Relaxed point defects in Al5AsO10 (P1)

Each is one defect in a periodic cell, named by the atoms that it adds and removes. Nearby atoms may have rearranged, and its site needn't be the most stable one. Unless it was free, the lattice is the bulk crystal's, which may come from another functional.

One O vacancy (Al40As8O79), relaxed in r2SCAN:
127
Lattice="3.9317 7.4308 5.5182 -2.1879 -0.577 11.0337 6.2058 -8.6109 16.5187" pbc="T T T"
Al 1.252 0.33 3.884
Al 2.777 4.952 4.474
O 1.182 -0.816 5.206
O 2.93 3.875 5.843
Al -0.211 -1.027 6.366
O 2.782 -2.204 6.871
O 1.687 1.726 6.895
O 3.158 6.157 7.431
Al 3.679 4.287 7.472
O 0.631 -0.867 7.991
Al 1.328 -2.571 8.083
O 3.323 -0.076 8.496
Al 2.532 2.003 8.581
O 2.292 3.821 8.597
O 4.921 4.33 9.026
Al 0.155 0.038 9.411
O 2.203 -2.613 9.663
O 1.277 1.372 9.699
Al 3.883 -3.068 9.99
Al 1.655 4.659 9.996
Al 4.309 0.13 10.098
O 3.692 1.883 10.054
O 2.526 6.153 10.423
O 0.107 -1.128 10.713
Al 5.683 4.882 10.706
Al 2.135 1.794 11.291
O 4.068 -4.151 11.354
O 2.797 -0.079 11.373
O 1.842 3.59 11.361
O 5.388 0.495 11.777
Al -1.292 -1.276 11.871
O 4.255 4.608 12.036
O 1.68 -2.499 12.389
O 0.59 1.429 12.397
As 2.756 -1.194 12.645
O 4.294 -1.879 12.912
O 2.071 5.855 12.936
Al 4.812 -3.754 12.993
O 2.978 2.102 13.035
Al 2.584 3.974 12.989
O 5.667 2.726 13.445
O -0.466 -1.157 13.514
Al 0.231 -2.86 13.597
O 2.225 -0.371 14.01
O 3.423 -4.212 14.113
Al 1.422 1.684 14.052
O 1.185 3.515 14.107
O 6.057 -3.688 14.513
Al 4.166 2.179 14.53
O 3.827 4.032 14.535
O 4.722 0.464 14.713
Al 6.319 -0.29 14.906
O 1.103 -2.893 15.185
O 0.169 1.1 15.227
Al 2.783 -3.366 15.501
O 4.839 -6.142 15.566
Al 3.225 -0.168 15.594
O 2.598 1.584 15.556
O 3.651 -1.871 15.92
O 1.431 5.863 15.936
Al 6.845 -3.186 16.213
O 6.252 -1.444 16.224
Al 4.587 4.581 16.221
O 5.013 2.675 16.286
Al 3.363 -6.226 16.787
Al 1.12 1.522 16.785
O 3 -4.444 16.871
O 1.699 -0.363 16.89
O 6.551 -7.534 17.213
O 4.274 0.213 17.284
Al 4.839 -1.608 17.356
O 5.406 -3.41 17.59
As 5.14 1.635 17.608
O 3.147 4.327 17.557
O 7.838 -2.774 17.922
O 6.743 1.134 17.924
As 1.667 -1.475 18.168
O 3.207 -2.166 18.431
Al 3.742 -4.038 18.488
O 4.127 -5.92 18.572
O 1.873 1.82 18.551
O 5.67 -1.377 19
O 4.557 2.438 18.957
Al 6.393 -2.995 19.125
O 8.386 -0.664 19.54
O 2.374 -4.495 19.645
Al 7.608 1.401 19.61
O 5.068 -4.029 20.006
Al 3.064 1.904 20.061
O 5.856 -7.507 20.219
Al 5.182 -5.849 20.169
O 3.615 0.195 20.241
Al 5.212 -0.518 20.444
O 7.288 -3.207 20.664
O 6.347 0.793 20.755
O 3.713 -6.439 21.104
Al 9.445 -0.449 21.141
O 2.567 -2.151 21.434
O 5.167 -1.72 21.717
O 6.149 -5.349 21.798
Al 5.773 -3.435 21.751
O 3.93 2.393 21.806
Al 2.222 -6.513 22.328
O 7.856 -0.659 22.408
O 5.418 -7.808 22.792
Al 3.761 -1.914 22.884
O 4.305 -3.706 23.039
As 6.289 -6.393 23.129
As 4.052 1.349 23.123
O 6.759 -3.072 23.406
O 5.662 0.857 23.438
As 7.837 -1.767 23.68
O 3.005 -6.209 24.067
O 5.706 -5.566 24.46
O 4.608 -1.75 24.514
Al 5.304 -3.459 24.617
O 7.294 -0.943 25.046
Al 6.474 1.108 25.116
Al 4.243 -6.116 25.613
O 4.766 -7.841 25.683
O 6.181 -3.472 26.199
O 5.242 0.479 26.268
Al 8.285 -0.775 26.643
O 5.044 -5.636 27.314
O 6.768 -0.956 27.927
As 5.098 -6.598 28.801
As 6.748 -2.057 29.214
